Relaxed structures: MgMnTeO6

One point defect at a time was put into MgMnTeO6: O vacancy; Mn interstitial; Te interstitial. The perfect cell has 27 atoms. Its lattice was held, and the atoms relaxed.

MgMnTeO6 (P312), spin-polarized, not the ground state, relaxed in r2SCAN:
{"group": "P312", "cell": {"a": 4.965, "c": 4.535}, "sites": [["Mg", "1a", 0, 0, 0], ["Mn", "1d", "1/3", "2/3", 0.5], ["O", "6l", 0.0044, 0.3584, 0.7297], ["Te", "1f", "2/3", "1/3", 0.5]]}

MgMnTeO6 (P312), spin-polarized, not the ground state, relaxed in r2SCAN+rVV10:
{"group": "P312", "cell": {"a": 4.955, "c": 4.501}, "sites": [["Mg", "1a", 0, 0, 0], ["Mn", "1d", "1/3", "2/3", 0.5], ["O", "6l", 0.0046, 0.358, 0.7312], ["Te", "1f", "2/3", "1/3", 0.5]]}

A neutral O vacancy in MgMnTeO6 (P312), 27-atom cell, spin-polarized, not the ground state, relaxed in r2SCAN:
26
Lattice="4.9647 0 4.5349 -2.4823 4.2995 4.5349 -2.4823 -4.2995 4.5349" pbc="T T T"
O -0.874 -1.495 3.317
O 1.714 -0.048 3.315
Mg 4.936 0.011 4.53
Mg 0.157 -0.126 4.696
O -1.71 0.043 5.691
O -1.546 2.748 5.689
O -1.671 -2.804 5.783
O 0.89 -1.575 5.801
O 3.192 -0.043 5.78
O 0.961 1.535 5.821
Mn -2.518 -1.381 6.662
Mn 2.472 -1.41 6.839
Te -2.484 1.46 6.77
Mn 0.033 2.842 6.793
Te -0.036 -2.89 6.851
Te 2.612 1.49 6.891
O -0.996 -1.548 7.832
O -3.207 -0.023 7.777
O -0.879 1.536 7.828
O 1.589 -2.777 7.865
O 1.744 -0.043 7.85
O 1.548 2.84 7.866
Mg -0.04 0.023 9.054
O 0.881 -1.46 10.178
O -1.802 -0.011 10.303
O 0.86 1.556 10.298

A neutral O vacancy in MgMnTeO6 (P312), 27-atom cell, spin-polarized, not the ground state, relaxed in PBEsol:
26
Lattice="4.9695 0 4.5383 -2.4847 4.3037 4.5383 -2.4847 -4.3037 4.5383" pbc="T T T"
O -0.889 -1.482 3.332
O 1.711 -0.064 3.314
Mg 4.929 0.005 4.534
Mg 0.169 -0.116 4.703
O -1.717 0.026 5.699
O -1.534 2.743 5.682
O -1.691 -2.798 5.785
O 0.9 -1.578 5.799
O 3.186 -0.058 5.781
O 0.968 1.545 5.827
Mn -2.507 -1.367 6.65
Mn 2.468 -1.404 6.846
Te -2.493 1.473 6.786
Mn 0.039 2.84 6.795
Te -0.035 -2.897 6.857
Te 2.635 1.496 6.912
O -1.017 -1.548 7.836
O -3.205 -0.039 7.784
O -0.869 1.543 7.837
O 1.597 -2.774 7.876
O 1.742 -0.06 7.859
O 1.533 2.851 7.875
Mg -0.036 0.022 9.063
O 0.903 -1.452 10.177
O -1.809 -0.024 10.3
O 0.851 1.565 10.307

A neutral O vacancy in MgMnTeO6 (P312), 27-atom cell, spin-polarized, not the ground state, relaxed in r2SCAN+rVV10:
26
Lattice="4.9546 0 4.5006 -2.4773 4.2908 4.5006 -2.4773 -4.2908 4.5006" pbc="T T T"
O -0.872 -1.487 3.299
O 1.709 -0.05 3.294
Mg 4.929 0.009 4.495
Mg 0.151 -0.116 4.656
O -1.706 0.04 5.647
O -1.542 2.739 5.634
O -1.67 -2.799 5.735
O 0.888 -1.57 5.75
O 3.188 -0.042 5.73
O 0.96 1.529 5.771
Mn -2.515 -1.38 6.616
Te -2.48 1.458 6.721
Mn 0.034 2.835 6.738
Te -0.036 -2.884 6.799
Mn 2.466 -1.407 6.787
Te 2.611 1.486 6.844
O -3.205 -0.023 7.729
O 1.589 -2.772 7.811
O -0.994 -1.543 7.781
O 1.737 -0.042 7.798
O -0.875 1.533 7.775
O 1.545 2.835 7.813
Mg -0.041 0.023 8.985
O 0.878 -1.456 10.097
O -1.795 -0.012 10.216
O 0.856 1.551 10.214

A neutral Mn interstitial in MgMnTeO6 (P312), 27-atom cell, spin-polarized, not the ground state, relaxed in r2SCAN:
{"group": "R32", "cell": {"a": 8.599, "c": 13.605}, "sites": [["Mg", "9e", 0, 0.6821, 0.5], ["Mn", "6c", 0, 0, 0.1595], ["Mn", "6c", 0, 0, 0.3456], ["O", "18f", 0.0955, 0.1984, 0.254], ["O", "18f", 0.0969, 0.887, 0.9119], ["O", "18f", 0.1015, 0.213, 0.5865], ["Te", "9d", 0, 0.3058, 0]]}

A neutral Mn interstitial in MgMnTeO6 (P312), 27-atom cell, spin-polarized, not the ground state, relaxed in PBEsol:
{"group": "R32", "cell": {"a": 8.607, "c": 13.615}, "sites": [["Mg", "9e", 0, 0.6834, 0.5], ["Mn", "6c", 0, 0, 0.16], ["Mn", "6c", 0, 0, 0.3455], ["O", "18f", 0.0925, 0.8851, 0.9106], ["O", "18f", 0.0948, 0.1984, 0.2548], ["O", "18f", 0.0996, 0.2105, 0.586], ["Te", "9d", 0, 0.3052, 0]]}

A neutral Mn interstitial in MgMnTeO6 (P312), 27-atom cell, spin-polarized, not the ground state, relaxed in r2SCAN+rVV10:
{"group": "R32", "cell": {"a": 8.582, "c": 13.502}, "sites": [["Mg", "9e", 0, 0.6817, 0.5], ["Mn", "6c", 0, 0, 0.1594], ["Mn", "6c", 0, 0, 0.3463], ["O", "18f", 0.0961, 0.1991, 0.2544], ["O", "18f", 0.0967, 0.8864, 0.9122], ["O", "18f", 0.1011, 0.2133, 0.5856], ["Te", "9d", 0, 0.3064, 0]]}

A neutral Te interstitial in MgMnTeO6 (P312), 27-atom cell, spin-polarized, not the ground state, relaxed in r2SCAN:
28
Lattice="4.9647 0 4.5349 -2.4823 4.2995 4.5349 -2.4823 -4.2995 4.5349" pbc="T T T"
O 1.393 -0.135 3.237
O -0.783 1.631 3.384
O -1.086 -1.46 3.544
Mg -2.432 -4.068 4.533
Mg -0.24 -0.011 4.578
Mn -0.05 2.898 4.641
O 0.828 1.489 5.538
O -1.65 2.914 5.482
O -1.66 -2.717 5.723
O -1.836 0.014 5.728
O 0.803 -1.458 5.86
O 3.29 0.011 6.033
Mn -2.5 -1.406 6.675
Te -0.043 -2.982 6.77
Te 2.327 1.517 6.803
Te -2.398 1.572 6.808
Mn 2.435 -1.381 7.1
O 1.66 3.135 7.794
O -1.015 -1.465 7.869
O -3.238 -0.156 7.928
O -0.405 1.298 7.91
O 1.513 -2.768 7.958
O 1.714 -0.018 7.975
Te 0.006 2.879 8.787
Mg 0.116 -0.147 9.154
O -1.719 0 10.08
O 0.873 -1.556 10.264
O 0.797 1.474 10.468

A neutral Te interstitial in MgMnTeO6 (P312), 27-atom cell, spin-polarized, not the ground state, relaxed in PBEsol:
28
Lattice="4.9695 0 4.5383 -2.4847 4.3037 4.5383 -2.4847 -4.3037 4.5383" pbc="T T T"
O 1.371 -0.111 3.255
O -0.789 1.64 3.363
O -1.057 -1.493 3.549
Mg -2.41 -4.082 4.523
Mg -0.245 0.004 4.562
Mn -0.027 2.9 4.646
O 0.795 1.498 5.538
O -1.604 2.935 5.498
O -1.672 -2.71 5.717
O -1.829 -0.002 5.722
O 0.852 -1.428 5.879
O 3.293 -0.044 6.019
Mn -2.504 -1.406 6.673
Te -0.051 -3.003 6.786
Te 2.342 1.521 6.803
Te -2.39 1.568 6.805
Mn 2.432 -1.398 7.123
O 1.674 3.107 7.839
O -1.019 -1.46 7.872
O -3.212 -0.131 7.914
O -0.533 1.308 7.908
O 1.534 -2.75 7.993
O 1.726 -0.01 7.997
Te -0.015 2.883 8.843
Mg 0.101 -0.152 9.132
O -1.699 -0.045 10.095
O 0.9 -1.534 10.26
O 0.73 1.499 10.45

A neutral Te interstitial in MgMnTeO6 (P312), 27-atom cell, spin-polarized, not the ground state, relaxed in r2SCAN+rVV10:
28
Lattice="4.9546 0 4.5006 -2.4773 4.2908 4.5006 -2.4773 -4.2908 4.5006" pbc="T T T"
O 1.394 -0.119 3.2
O -0.78 1.622 3.358
O -1.084 -1.454 3.525
Mg -2.437 -4.067 4.512
Mg -0.233 -0.009 4.55
Mn -0.052 2.891 4.608
O -1.653 2.898 5.449
O 0.836 1.481 5.493
O -1.653 -2.71 5.673
O -1.832 0.019 5.683
O 0.795 -1.447 5.816
O 3.294 0.006 5.982
Mn -2.497 -1.399 6.622
Te -0.049 -2.969 6.721
Te 2.33 1.509 6.755
Te -2.393 1.568 6.771
Mn 2.429 -1.382 7.046
O 1.662 3.131 7.731
O -1.01 -1.459 7.812
O -0.392 1.29 7.825
O 1.503 -2.77 7.9
O -3.246 -0.157 7.872
O 1.714 -0.018 7.925
Te 0.007 2.869 8.713
Mg 0.112 -0.143 9.089
O -1.719 0.012 10.006
O 0.87 -1.557 10.177
O 0.792 1.47 10.383
